Relaxed surfaces of Cu3Mg2Ge (P4132)

Miller indices refer to the conventional cell with roughly a = 7.0 Å. A slab's termination, or an adsorbate's site, needn't be the most stable one. Unless it was free, the lattice is the bulk crystal's, which may come from another functional.

A (100) slab (24 Cu, 8 Ge and 16 Mg atoms), relaxed in r2SCAN:
48
Lattice="7.0416 0 0 0 7.0416 0 0 0 28.314" pbc="T T F"
Mg 3.502 7.034 7.368
Ge 6.1 0.849 7.91
Cu 4.289 2.569 8.089
Cu 2.801 4.451 8.138
Cu 0.888 6.372 8.151
Mg 5.377 5.148 8.716
Mg 1.687 1.883 8.75
Cu 6.171 2.616 9.728
Ge 0.866 4.393 9.667
Cu 2.627 6.21 9.819
Cu 4.45 0.853 9.854
Mg 0.025 0.087 10.641
Mg 3.567 3.466 10.568
Cu 2.639 0.917 11.526
Cu 0.888 2.667 11.511
Cu 6.162 4.393 11.485
Ge 4.388 6.131 11.538
Mg 5.321 1.817 12.358
Mg 1.697 5.326 12.411
Cu 6.168 6.164 13.246
Cu 0.873 0.887 13.27
Ge 2.628 2.66 13.285
Cu 4.4 4.401 13.289
Mg 6.988 3.575 14.115
Mg 3.467 6.988 14.2
Ge 6.149 0.86 15.029
Cu 4.393 2.634 15.044
Cu 0.879 6.162 15.025
Cu 2.647 4.398 15.068
Mg 5.218 5.236 15.903
Mg 1.8 1.703 15.956
Cu 4.409 0.854 16.803
Cu 6.16 2.603 16.788
Ge 0.867 4.432 16.776
Cu 2.641 6.169 16.829
Mg 0.046 0.055 17.746
Mg 3.546 3.434 17.673
Cu 0.929 2.668 18.46
Cu 6.148 4.352 18.495
Cu 2.65 0.905 18.586
Ge 4.387 6.169 18.647
Mg 5.208 1.637 19.564
Mg 1.856 5.414 19.598
Cu 0.769 0.951 20.225
Cu 4.408 4.19 20.163
Cu 6.322 6.111 20.176
Ge 2.579 2.672 20.404
Mg 7.022 3.529 20.946

A (100) slab with H added as an adsorbate (24 Cu, 8 Ge, 1 H and 16 Mg atoms), relaxed in r2SCAN with the first 25 atoms held:
49
Lattice="7.0416 0 0 0 7.0416 0 0 0 28.314" pbc="T T F"
Mg 3.502 7.034 6.118
Ge 6.1 0.849 6.66
Cu 4.289 2.569 6.839
Cu 2.801 4.451 6.888
Cu 0.888 6.372 6.901
Mg 1.687 1.883 7.5
Mg 5.377 5.148 7.466
Ge 0.866 4.393 8.417
Cu 6.171 2.616 8.478
Cu 4.45 0.853 8.604
Cu 2.627 6.21 8.569
Mg 3.567 3.466 9.318
Mg 0.025 0.087 9.391
Cu 6.162 4.393 10.235
Cu 2.639 0.917 10.276
Cu 0.888 2.667 10.261
Ge 4.388 6.131 10.288
Mg 5.321 1.817 11.108
Mg 1.697 5.326 11.161
Cu 0.873 0.887 12.02
Ge 2.628 2.66 12.035
Cu 4.4 4.401 12.039
Cu 6.168 6.164 11.996
Mg 6.988 3.575 12.865
Mg 3.467 6.988 12.95
Ge 6.133 0.868 13.777
Cu 4.393 2.639 13.805
Cu 2.641 4.398 13.8
Cu 0.869 6.166 13.796
Mg 1.805 1.706 14.71
Mg 5.218 5.232 14.662
Ge 0.878 4.41 15.527
Cu 4.386 0.864 15.563
Cu 6.152 2.606 15.566
Cu 2.652 6.159 15.566
Mg 3.538 3.443 16.428
Mg 0.053 0.032 16.476
Cu 0.926 2.66 17.221
Cu 6.177 4.381 17.283
Cu 2.621 0.887 17.366
Ge 4.389 6.152 17.371
Mg 5.185 1.655 18.272
Mg 1.859 5.392 18.301
Cu 4.421 4.195 18.942
Cu 0.77 0.969 19.013
Cu 6.295 6.118 18.98
Ge 2.583 2.676 19.175
Mg 0.001 3.573 19.712
H 6.45 0.545 19.808

A (100) slab with H added as an adsorbate (24 Cu, 8 Ge, 1 H and 16 Mg atoms), relaxed in r2SCAN with the first 25 atoms held:
49
Lattice="7.0416 0 0 0 7.0416 0 0 0 28.314" pbc="T T F"
Mg 3.502 7.034 6.118
Ge 6.1 0.849 6.66
Cu 4.289 2.569 6.839
Cu 2.801 4.451 6.888
Cu 0.888 6.372 6.901
Mg 1.687 1.883 7.5
Mg 5.377 5.148 7.466
Ge 0.866 4.393 8.417
Cu 6.171 2.616 8.478
Cu 4.45 0.853 8.604
Cu 2.627 6.21 8.569
Mg 3.567 3.466 9.318
Mg 0.025 0.087 9.391
Cu 6.162 4.393 10.235
Cu 2.639 0.917 10.276
Cu 0.888 2.667 10.261
Ge 4.388 6.131 10.288
Mg 5.321 1.817 11.108
Mg 1.697 5.326 11.161
Cu 0.873 0.887 12.02
Ge 2.628 2.66 12.035
Cu 4.4 4.401 12.039
Cu 6.168 6.164 11.996
Mg 6.988 3.575 12.865
Mg 3.467 6.988 12.95
Ge 6.139 0.858 13.772
Cu 4.387 2.631 13.808
Cu 2.643 4.391 13.825
Cu 0.883 6.164 13.773
Mg 1.789 1.71 14.742
Mg 5.212 5.244 14.654
Cu 6.177 2.576 15.537
Ge 0.866 4.427 15.517
Cu 4.404 0.86 15.576
Cu 2.626 6.17 15.597
Mg 0.027 0.028 16.549
Mg 3.543 3.454 16.481
Cu 6.119 4.376 17.176
Cu 0.898 2.705 17.28
Cu 2.634 0.927 17.35
Ge 4.383 6.169 17.395
Mg 5.198 1.643 18.316
Mg 1.842 5.422 18.362
Cu 0.737 0.93 18.997
Cu 4.443 4.247 19.047
Cu 6.262 6.07 19.062
Ge 2.579 2.686 19.187
Mg 7.009 3.521 19.735
H 5.574 4.923 20.168

A (100) slab with H added as an adsorbate (24 Cu, 8 Ge, 1 H and 16 Mg atoms), relaxed in r2SCAN with the first 25 atoms held:
49
Lattice="7.0416 0 0 0 7.0416 0 0 0 28.314" pbc="T T F"
Mg 3.502 7.034 6.118
Ge 6.1 0.849 6.66
Cu 4.289 2.569 6.839
Cu 2.801 4.451 6.888
Cu 0.888 6.372 6.901
Mg 1.687 1.883 7.5
Mg 5.377 5.148 7.466
Ge 0.866 4.393 8.417
Cu 6.171 2.616 8.478
Cu 4.45 0.853 8.604
Cu 2.627 6.21 8.569
Mg 3.567 3.466 9.318
Mg 0.025 0.087 9.391
Cu 6.162 4.393 10.235
Cu 2.639 0.917 10.276
Cu 0.888 2.667 10.261
Ge 4.388 6.131 10.288
Mg 5.321 1.817 11.108
Mg 1.697 5.326 11.161
Cu 0.873 0.887 12.02
Ge 2.628 2.66 12.035
Cu 4.4 4.401 12.039
Cu 6.168 6.164 11.996
Mg 6.988 3.575 12.865
Mg 3.467 6.988 12.95
Ge 6.141 0.86 13.781
Cu 4.39 2.629 13.798
Cu 2.65 4.4 13.829
Cu 0.872 6.159 13.769
Mg 1.801 1.711 14.72
Mg 5.217 5.242 14.661
Cu 6.175 2.583 15.538
Ge 0.865 4.448 15.526
Cu 4.413 0.853 15.588
Cu 2.63 6.187 15.582
Mg 3.543 3.422 16.421
Mg 0.044 0.057 16.521
Cu 0.933 2.736 17.244
Cu 6.108 4.36 17.2
Cu 2.64 0.897 17.364
Ge 4.417 6.173 17.433
Mg 5.205 1.664 18.303
Mg 1.85 5.407 18.362
Cu 4.373 4.196 18.899
Cu 0.731 1.019 18.965
Cu 6.322 6.097 18.997
Ge 2.57 2.676 19.174
Mg 6.982 3.533 19.73
H 0.331 5.474 20.035

A (311) slab (60 Cu, 20 Ge and 40 Mg atoms), relaxed in r2SCAN with the first 66 atoms held:
120
Lattice="9.9583 0 0 4.9791 16.5139 0 0 0 24.9356" pbc="T T F"
Ge 7.477 15.785 6.002
Cu 9.957 7.5 6.204
Mg 2.504 3.651 6.715
Mg 7.514 3.743 6.787
Mg 9.816 11.911 6.754
Mg 5.003 11.988 6.753
Ge 6.236 1.143 6.925
Ge 4.941 5.264 6.902
Ge 6.218 9.411 6.912
Cu 1.284 1.086 7.032
Cu 3.76 1.067 6.99
Cu 9.928 5.275 6.961
Cu 8.696 9.394 7.023
Cu 7.506 13.646 7.021
Cu 12.56 13.609 7.03
Mg 4.977 15.071 7.048
Cu 8.598 1.179 7.145
Mg 2.489 6.827 7.099
Mg 7.438 6.808 7.066
Cu 11.141 9.396 7.058
Cu 3.848 9.415 7.154
Mg 9.961 15.028 7.178
Ge 12.411 11.293 7.873
Cu 4.976 3.011 7.976
Cu 10.011 3.026 7.969
Cu 7.421 11.291 7.981
Mg 4.913 7.494 8.804
Mg 9.942 7.514 8.792
Mg 12.434 15.712 8.76
Mg 7.541 15.778 8.875
Cu 11.177 13.158 9.016
Ge 9.958 0.747 9.111
Cu 5.032 0.779 9.107
Cu 3.753 4.886 9.104
Cu 6.21 4.893 9.081
Cu 8.713 4.875 9.089
Ge 11.212 4.906 9.082
Cu 7.414 9.023 9.112
Cu 12.437 9.002 9.102
Cu 8.717 13.1 9.105
Cu 13.687 13.129 9.115
Ge 6.226 13.152 9.113
Mg 2.553 2.233 9.32
Mg 9.895 10.49 9.32
Mg 7.469 2.328 9.373
Mg 4.979 10.471 9.427
Cu 2.495 6.756 10.156
Ge 7.469 6.756 10.156
Cu 4.977 15.012 10.161
Cu 9.956 15.013 10.152
Mg 4.979 3.041 10.885
Mg 7.469 11.184 10.939
Mg 9.895 3.022 10.993
Mg 12.511 11.279 10.993
Cu 1.245 0.371 11.22
Cu 3.732 0.371 11.216
Ge 6.224 0.375 11.218
Cu 8.716 0.375 11.222
Cu 2.492 4.508 11.22
Cu 7.471 4.5 11.216
Cu 3.737 8.633 11.213
Cu 6.224 8.637 11.216
Cu 8.711 8.636 11.22
Ge 11.203 8.632 11.218
Cu 4.974 12.761 11.218
Ge 9.958 12.761 11.218
Mg 4.919 5.984 11.45
Mg 7.477 14.329 11.505
Mg 12.504 14.259 11.453
Mg 9.954 5.957 11.568
Ge 2.495 2.245 12.302
Cu 7.46 2.258 12.285
Cu 4.954 10.513 12.286
Cu 9.962 10.511 12.315
Mg 4.993 15.074 13.004
Mg 2.46 6.695 13.077
Mg 7.545 6.772 13.109
Mg 9.889 15.042 13.127
Cu 7.456 0.018 13.349
Cu 8.727 4.129 13.344
Cu 11.183 4.093 13.348
Ge 4.981 8.272 13.324
Ge 6.206 12.348 13.346
Cu 8.726 12.416 13.347
Cu 11.215 12.406 13.346
Cu 13.679 12.434 13.302
Cu 7.421 16.506 13.335
Cu 3.719 4.125 13.351
Ge 6.231 4.126 13.372
Cu 10.019 8.251 13.351
Mg 9.891 1.519 13.634
Mg 7.538 9.732 13.642
Mg 12.443 9.849 13.606
Mg 4.967 1.494 13.654
Cu 7.42 14.245 14.43
Cu 4.961 5.97 14.461
Cu 9.985 5.991 14.465
Ge 12.425 14.237 14.552
Mg 9.962 10.551 15.24
Mg 7.46 2.186 15.339
Cu 3.637 7.838 15.312
Cu 6.3 7.859 15.312
Cu 13.809 16.115 15.293
Mg 2.456 2.194 15.386
Cu 8.67 7.899 15.378
Mg 4.975 10.449 15.416
Cu 7.481 11.888 15.38
Cu 8.697 16.117 15.43
Cu 11.136 16.115 15.387
Cu 4.94 3.72 15.479
Ge 9.919 3.743 15.538
Cu 12.517 11.986 15.455
Ge 6.218 16.116 15.531
Ge 11.153 7.833 15.61
Mg 2.536 5.25 15.658
Mg 5.024 13.533 15.7
Mg 9.829 13.594 15.711
Mg 7.46 5.366 15.753
Cu 4.976 1.498 16.246
Cu 12.376 9.783 16.2

A (311) slab with H added as an adsorbate (60 Cu, 20 Ge, 1 H and 40 Mg atoms), relaxed in r2SCAN with the first 66 atoms held:
121
Lattice="9.9583 0 0 4.9791 16.5139 0 0 0 24.9356" pbc="T T F"
Cu 4.977 1.492 6.196
Cu 12.377 9.777 6.239
Mg 7.466 5.359 6.686
Mg 5.025 13.526 6.734
Mg 9.83 13.59 6.731
Mg 2.539 5.247 6.782
Ge 11.156 7.827 6.834
Ge 9.922 3.74 6.904
Ge 6.218 16.113 6.911
Cu 4.942 3.714 6.96
Mg 4.975 10.446 7.019
Cu 12.519 11.981 6.984
Cu 8.699 16.113 7.014
Mg 2.458 2.191 7.057
Mg 7.462 2.181 7.103
Cu 3.639 7.832 7.125
Cu 6.301 7.856 7.12
Cu 8.672 7.895 7.063
Cu 7.484 11.887 7.058
Cu 11.137 16.109 7.054
Cu 13.809 16.109 7.145
Mg 9.965 10.547 7.202
Ge 12.425 14.23 7.887
Cu 4.967 5.965 7.975
Cu 9.988 5.99 7.98
Cu 7.422 14.242 8.01
Mg 4.965 1.489 8.787
Mg 9.893 1.511 8.806
Mg 7.54 9.731 8.795
Mg 12.446 9.84 8.834
Cu 7.457 0.013 9.09
Cu 3.723 4.118 9.086
Ge 6.233 4.119 9.068
Cu 8.729 4.129 9.097
Cu 11.185 4.092 9.09
Ge 4.984 8.272 9.111
Cu 10.022 8.252 9.087
Ge 6.208 12.346 9.09
Cu 8.728 12.41 9.091
Cu 11.216 12.394 9.094
Cu 13.681 12.42 9.135
Cu 7.418 16.508 9.104
Mg 7.532 6.775 9.32
Mg 9.895 15.032 9.32
Mg 2.49 6.68 9.373
Mg 4.979 15.051 9.427
Ge 2.49 2.252 10.156
Cu 7.474 2.252 10.156
Cu 4.977 10.51 10.161
Cu 9.956 10.508 10.152
Mg 9.958 5.967 10.885
Mg 7.469 14.338 10.939
Mg 4.916 5.986 10.993
Mg 12.511 14.243 10.993
Cu 1.245 0.371 11.216
Cu 3.732 0.371 11.22
Ge 6.224 0.375 11.218
Cu 8.716 0.375 11.213
Cu 2.492 4.508 11.216
Cu 7.471 4.5 11.22
Cu 3.737 8.633 11.222
Cu 6.224 8.637 11.22
Cu 8.711 8.636 11.216
Ge 11.203 8.632 11.218
Cu 4.974 12.761 11.218
Ge 9.958 12.761 11.218
Mg 9.899 3.026 11.455
Mg 7.482 11.181 11.487
Mg 12.512 11.273 11.486
Mg 4.965 3.055 11.564
Cu 2.491 6.75 12.282
Ge 7.471 6.763 12.308
Cu 4.985 15.016 12.274
Cu 9.969 15.016 12.323
Mg 5.015 10.452 13.005
Mg 2.57 2.234 13.143
Mg 7.442 2.315 13.059
Mg 9.895 10.489 13.129
Cu 5.029 0.778 13.341
Ge 9.964 0.756 13.32
Cu 3.748 4.877 13.344
Cu 8.712 4.867 13.347
Ge 11.21 4.899 13.349
Cu 7.431 9.034 13.335
Cu 12.447 8.985 13.335
Ge 6.248 13.146 13.305
Cu 11.236 13.109 13.273
Cu 6.206 4.89 13.355
Cu 8.765 13.115 13.395
Cu 13.709 13.186 13.432
Mg 4.928 7.489 13.642
Mg 9.946 7.519 13.648
Mg 7.552 15.769 13.575
Mg 12.431 15.711 13.658
Cu 4.982 3.006 14.478
Cu 10.008 3.021 14.468
Cu 7.463 11.304 14.485
Ge 12.436 11.259 14.476
Cu 8.599 1.162 15.282
Mg 2.495 6.824 15.332
Cu 3.869 9.414 15.281
Cu 1.284 1.079 15.405
Mg 7.448 6.81 15.386
Cu 8.723 9.412 15.434
Cu 11.158 9.404 15.384
Cu 7.477 13.649 15.416
Mg 9.978 15.03 15.354
Mg 4.952 15.061 15.357
Cu 3.762 1.055 15.469
Ge 6.243 1.141 15.524
Ge 4.941 5.265 15.539
Cu 9.929 5.275 15.474
Ge 6.24 9.409 15.538
Cu 12.384 13.561 15.45
Mg 7.514 3.736 15.649
Mg 2.493 3.659 15.736
Mg 5.006 11.973 15.671
Mg 9.932 11.968 15.718
Cu 9.975 7.502 16.234
H 11.083 13.674 16.43
Ge 7.45 15.774 16.447

A (311) slab with H added as an adsorbate (60 Cu, 20 Ge, 1 H and 40 Mg atoms), relaxed in r2SCAN with the first 66 atoms held:
121
Lattice="9.9583 0 0 4.9791 16.5139 0 0 0 24.9356" pbc="T T F"
Ge 7.477 15.785 6.002
Cu 9.957 7.5 6.204
Mg 2.504 3.651 6.715
Mg 7.514 3.743 6.787
Mg 9.816 11.911 6.754
Mg 5.003 11.988 6.753
Ge 6.236 1.143 6.925
Ge 4.941 5.264 6.902
Ge 6.218 9.411 6.912
Cu 1.284 1.086 7.032
Cu 3.76 1.067 6.99
Cu 9.928 5.275 6.961
Cu 8.696 9.394 7.023
Cu 7.506 13.646 7.021
Cu 12.56 13.609 7.03
Mg 4.977 15.071 7.048
Cu 8.598 1.179 7.145
Mg 2.489 6.827 7.099
Mg 7.438 6.808 7.066
Cu 11.141 9.396 7.058
Cu 3.848 9.415 7.154
Mg 9.961 15.028 7.178
Ge 12.411 11.293 7.873
Cu 4.976 3.011 7.976
Cu 10.011 3.026 7.969
Cu 7.421 11.291 7.981
Mg 4.913 7.494 8.804
Mg 9.942 7.514 8.792
Mg 12.434 15.712 8.76
Mg 7.541 15.778 8.875
Cu 11.177 13.158 9.016
Ge 9.958 0.747 9.111
Cu 5.032 0.779 9.107
Cu 3.753 4.886 9.104
Cu 6.21 4.893 9.081
Cu 8.713 4.875 9.089
Ge 11.212 4.906 9.082
Cu 7.414 9.023 9.112
Cu 12.437 9.002 9.102
Cu 8.717 13.1 9.105
Cu 13.687 13.129 9.115
Ge 6.226 13.152 9.113
Mg 2.553 2.233 9.32
Mg 9.895 10.49 9.32
Mg 7.469 2.328 9.373
Mg 4.979 10.471 9.427
Cu 2.495 6.756 10.156
Ge 7.469 6.756 10.156
Cu 4.977 15.012 10.161
Cu 9.956 15.013 10.152
Mg 4.979 3.041 10.885
Mg 7.469 11.184 10.939
Mg 9.895 3.022 10.993
Mg 12.511 11.279 10.993
Cu 1.245 0.371 11.22
Cu 3.732 0.371 11.216
Ge 6.224 0.375 11.218
Cu 8.716 0.375 11.222
Cu 2.492 4.508 11.22
Cu 7.471 4.5 11.216
Cu 3.737 8.633 11.213
Cu 6.224 8.637 11.216
Cu 8.711 8.636 11.22
Ge 11.203 8.632 11.218
Cu 4.974 12.761 11.218
Ge 9.958 12.761 11.218
Mg 4.922 5.979 11.456
Mg 7.477 14.323 11.496
Mg 12.502 14.262 11.453
Mg 9.95 5.962 11.566
Ge 2.489 2.249 12.289
Cu 7.464 2.26 12.278
Cu 4.954 10.515 12.289
Cu 9.966 10.512 12.31
Mg 4.991 15.07 13.002
Mg 2.457 6.704 13.071
Mg 7.544 6.788 13.088
Mg 9.888 15.027 13.116
Cu 7.461 0.02 13.345
Cu 11.172 4.091 13.346
Ge 4.976 8.267 13.321
Cu 8.726 12.409 13.349
Cu 11.221 12.396 13.344
Cu 13.681 12.438 13.305
Cu 7.412 16.493 13.321
Cu 3.715 4.104 13.397
Ge 6.219 4.137 13.36
Cu 8.715 4.129 13.359
Cu 10.025 8.253 13.35
Ge 6.21 12.353 13.354
Mg 4.952 1.479 13.62
Mg 9.914 1.509 13.624
Mg 7.54 9.737 13.641
Mg 12.441 9.842 13.609
Cu 7.443 14.256 14.446
Cu 4.963 5.979 14.454
Cu 9.99 5.994 14.456
Ge 12.427 14.24 14.551
Mg 9.969 10.551 15.245
Mg 7.492 2.158 15.29
Cu 3.638 7.844 15.314
Cu 6.301 7.874 15.313
Cu 13.822 16.118 15.286
Mg 2.441 2.183 15.37
Cu 8.675 7.913 15.372
Mg 4.974 10.449 15.435
Cu 7.485 11.893 15.388
Cu 11.134 16.105 15.365
Cu 8.707 16.159 15.433
Cu 4.932 3.77 15.523
Cu 12.515 11.987 15.458
Ge 6.233 16.127 15.542
Ge 9.914 3.738 15.553
Ge 11.154 7.84 15.609
Mg 2.507 5.263 15.662
Mg 7.494 5.415 15.728
Mg 5.035 13.542 15.704
Mg 9.832 13.591 15.719
Cu 5.018 1.512 16.234
Cu 12.382 9.783 16.212
H 5.8 2.936 16.656

A (311) slab with H added as an adsorbate (60 Cu, 20 Ge, 1 H and 40 Mg atoms), relaxed in r2SCAN with the first 66 atoms held:
121
Lattice="9.9583 0 0 4.9791 16.5139 0 0 0 24.9356" pbc="T T F"
Ge 7.477 15.785 6.002
Cu 9.957 7.5 6.204
Mg 2.504 3.651 6.715
Mg 7.514 3.743 6.787
Mg 9.816 11.911 6.754
Mg 5.003 11.988 6.753
Ge 6.236 1.143 6.925
Ge 4.941 5.264 6.902
Ge 6.218 9.411 6.912
Cu 1.284 1.086 7.032
Cu 3.76 1.067 6.99
Cu 9.928 5.275 6.961
Cu 8.696 9.394 7.023
Cu 7.506 13.646 7.021
Cu 12.56 13.609 7.03
Mg 4.977 15.071 7.048
Cu 8.598 1.179 7.145
Mg 2.489 6.827 7.099
Mg 7.438 6.808 7.066
Cu 11.141 9.396 7.058
Cu 3.848 9.415 7.154
Mg 9.961 15.028 7.178
Ge 12.411 11.293 7.873
Cu 4.976 3.011 7.976
Cu 10.011 3.026 7.969
Cu 7.421 11.291 7.981
Mg 4.913 7.494 8.804
Mg 9.942 7.514 8.792
Mg 12.434 15.712 8.76
Mg 7.541 15.778 8.875
Cu 11.177 13.158 9.016
Ge 9.958 0.747 9.111
Cu 5.032 0.779 9.107
Cu 3.753 4.886 9.104
Cu 6.21 4.893 9.081
Cu 8.713 4.875 9.089
Ge 11.212 4.906 9.082
Cu 7.414 9.023 9.112
Cu 12.437 9.002 9.102
Cu 8.717 13.1 9.105
Cu 13.687 13.129 9.115
Ge 6.226 13.152 9.113
Mg 2.553 2.233 9.32
Mg 9.895 10.49 9.32
Mg 7.469 2.328 9.373
Mg 4.979 10.471 9.427
Cu 2.495 6.756 10.156
Ge 7.469 6.756 10.156
Cu 4.977 15.012 10.161
Cu 9.956 15.013 10.152
Mg 4.979 3.041 10.885
Mg 7.469 11.184 10.939
Mg 9.895 3.022 10.993
Mg 12.511 11.279 10.993
Cu 1.245 0.371 11.22
Cu 3.732 0.371 11.216
Ge 6.224 0.375 11.218
Cu 8.716 0.375 11.222
Cu 2.492 4.508 11.22
Cu 7.471 4.5 11.216
Cu 3.737 8.633 11.213
Cu 6.224 8.637 11.216
Cu 8.711 8.636 11.22
Ge 11.203 8.632 11.218
Cu 4.974 12.761 11.218
Ge 9.958 12.761 11.218
Mg 4.924 5.979 11.45
Mg 7.481 14.323 11.498
Mg 12.511 14.26 11.462
Mg 9.955 5.957 11.564
Ge 2.492 2.248 12.299
Cu 7.467 2.258 12.291
Cu 4.953 10.508 12.276
Cu 9.97 10.515 12.302
Mg 5.002 15.073 13.005
Mg 2.462 6.7 13.081
Mg 7.543 6.772 13.102
Mg 9.897 15.039 13.117
Cu 2.449 0.005 13.328
Cu 3.722 4.125 13.348
Cu 8.728 4.135 13.344
Cu 11.184 4.096 13.349
Cu 10.023 8.247 13.348
Ge 4.979 8.259 13.312
Ge 6.231 12.362 13.288
Cu 11.229 12.411 13.316
Cu 7.464 0.015 13.353
Ge 6.232 4.13 13.366
Cu 3.764 12.423 13.363
Cu 8.721 12.364 13.428
Mg 9.898 1.515 13.64
Mg 7.536 9.738 13.637
Mg 12.444 9.849 13.61
Mg 4.973 1.491 13.652
Cu 7.441 14.267 14.375
Cu 4.956 5.969 14.453
Cu 9.984 5.994 14.467
Ge 12.435 14.236 14.551
Mg 9.954 10.547 15.242
Mg 7.468 2.185 15.342
Cu 3.652 7.855 15.319
Cu 6.291 7.87 15.308
Cu 13.827 16.104 15.297
Mg 2.461 2.19 15.388
Cu 8.663 7.902 15.373
Cu 12.474 11.988 15.45
Cu 8.709 16.117 15.422
Cu 11.146 16.111 15.391
Cu 4.944 3.721 15.479
Ge 9.919 3.74 15.54
Mg 4.972 10.462 15.454
Cu 7.399 11.935 15.452
Ge 6.238 16.109 15.537
Ge 11.155 7.84 15.605
Mg 2.529 5.255 15.659
Mg 5.098 13.521 15.698
Mg 9.839 13.601 15.713
Mg 7.46 5.366 15.75
Cu 4.986 1.497 16.244
Cu 12.382 9.785 16.204
H 6.125 11.916 16.477

A (110) slab (24 Cu, 8 Ge and 16 Mg atoms), relaxed in r2SCAN:
48
Lattice="7.0416 0 0 0 9.9583 0 0 0 24.2783" pbc="T T F"
Ge 6.176 7.518 7.283
Cu 2.546 4.919 7.442
Mg 1.863 7.479 8.231
Ge 4.448 3.685 8.319
Mg 6.925 0.001 8.364
Mg 0.007 5.043 8.379
Cu 4.453 6.209 8.419
Mg 1.815 2.48 8.463
Cu 4.42 8.739 8.487
Cu 4.351 1.247 8.569
Cu 6.264 2.526 9.448
Cu 2.553 9.914 9.51
Cu 2.706 5.003 9.78
Cu 6.179 7.424 9.762
Cu 0.858 1.241 10.81
Mg 3.52 7.467 10.797
Mg 5.232 9.942 10.822
Mg 3.463 2.453 10.892
Cu 0.876 3.75 10.904
Mg 5.324 5.024 10.868
Ge 0.868 8.704 10.916
Cu 0.878 6.214 11.001
Ge 6.142 2.479 12.032
Cu 2.632 0.004 12.051
Ge 2.622 4.99 12.246
Cu 6.153 7.464 12.228
Cu 4.398 1.255 13.277
Mg 1.804 2.445 13.41
Cu 4.397 3.718 13.374
Mg 6.984 5.016 13.386
Ge 4.389 8.723 13.362
Mg 0 0.002 13.481
Cu 4.379 6.228 13.468
Mg 1.711 7.485 13.456
Cu 2.659 0.044 14.516
Cu 6.227 2.466 14.498
Cu 2.744 4.943 14.83
Cu 6.074 7.513 14.768
Cu 0.831 6.222 15.709
Mg 5.336 4.988 15.815
Cu 0.899 8.688 15.791
Cu 0.932 1.26 15.859
Mg 3.528 2.426 15.899
Mg 3.404 7.467 15.914
Ge 0.927 3.784 15.959
Mg 5.384 9.948 16.047
Cu 6.066 2.55 16.837
Ge 2.655 9.909 16.996

A (110) slab with H added as an adsorbate (24 Cu, 8 Ge, 1 H and 16 Mg atoms), relaxed in r2SCAN with the first 26 atoms held:
49
Lattice="7.0416 0 0 0 9.9583 0 0 0 24.2783" pbc="T T F"
Ge 6.176 7.518 6.033
Cu 2.546 4.919 6.192
Mg 1.863 7.479 6.981
Mg 6.925 0.001 7.114
Ge 4.448 3.685 7.069
Mg 0.007 5.043 7.129
Mg 1.815 2.48 7.213
Cu 4.453 6.209 7.169
Cu 4.42 8.739 7.237
Cu 4.351 1.247 7.319
Cu 6.264 2.526 8.198
Cu 2.553 9.914 8.26
Cu 2.706 5.003 8.53
Cu 6.179 7.424 8.512
Mg 3.52 7.467 9.547
Cu 0.858 1.241 9.56
Mg 3.463 2.453 9.642
Mg 5.324 5.024 9.618
Mg 5.232 9.942 9.572
Cu 0.876 3.75 9.654
Ge 0.868 8.704 9.666
Cu 0.878 6.214 9.751
Cu 2.632 0.004 10.801
Ge 6.142 2.479 10.782
Ge 2.622 4.99 10.996
Cu 6.153 7.464 10.978
Cu 4.401 1.257 12.068
Ge 4.372 8.719 12.137
Mg 1.807 2.461 12.172
Cu 4.4 3.718 12.177
Mg 6.974 5.007 12.158
Cu 4.376 6.224 12.248
Mg 1.696 7.474 12.213
Mg 0.013 9.957 12.224
Cu 6.274 2.443 13.216
Cu 2.62 0.068 13.273
Cu 2.698 4.959 13.547
Cu 6.066 7.528 13.527
Cu 0.804 6.226 14.477
Mg 5.308 5.006 14.625
Cu 0.89 8.692 14.555
Cu 0.873 1.273 14.676
Mg 3.49 2.446 14.713
Ge 0.917 3.784 14.687
Mg 3.386 7.471 14.668
Mg 5.371 0 14.777
Cu 6.011 2.632 15.584
Ge 2.652 9.908 15.734
H 4.739 3.49 16.006

A (110) slab with H added as an adsorbate (24 Cu, 8 Ge, 1 H and 16 Mg atoms), relaxed in r2SCAN with the first 26 atoms held:
49
Lattice="7.0416 0 0 0 9.9583 0 0 0 24.2783" pbc="T T F"
Ge 6.176 7.518 6.033
Cu 2.546 4.919 6.192
Mg 1.863 7.479 6.981
Mg 6.925 0.001 7.114
Ge 4.448 3.685 7.069
Mg 0.007 5.043 7.129
Mg 1.815 2.48 7.213
Cu 4.453 6.209 7.169
Cu 4.42 8.739 7.237
Cu 4.351 1.247 7.319
Cu 6.264 2.526 8.198
Cu 2.553 9.914 8.26
Cu 2.706 5.003 8.53
Cu 6.179 7.424 8.512
Mg 3.52 7.467 9.547
Cu 0.858 1.241 9.56
Mg 3.463 2.453 9.642
Mg 5.324 5.024 9.618
Mg 5.232 9.942 9.572
Cu 0.876 3.75 9.654
Ge 0.868 8.704 9.666
Cu 0.878 6.214 9.751
Cu 2.632 0.004 10.801
Ge 6.142 2.479 10.782
Ge 2.622 4.99 10.996
Cu 6.153 7.464 10.978
Cu 4.408 1.243 12.074
Cu 4.386 3.711 12.108
Mg 6.989 5.023 12.141
Ge 4.374 8.719 12.134
Mg 1.788 2.44 12.18
Cu 4.389 6.217 12.239
Mg 1.715 7.47 12.203
Mg 0 9.955 12.237
Cu 6.244 2.509 13.225
Cu 2.622 0.063 13.287
Cu 6.094 7.507 13.519
Cu 2.739 4.919 13.573
Cu 0.834 6.193 14.467
Cu 0.958 8.626 14.531
Mg 5.35 4.926 14.584
Cu 0.915 1.193 14.73
Mg 3.517 2.415 14.682
Ge 0.906 3.765 14.681
Mg 3.44 7.411 14.676
Mg 5.406 9.911 14.835
Cu 6.068 2.49 15.613
Ge 2.747 9.844 15.753
H 6.749 1.025 15.965
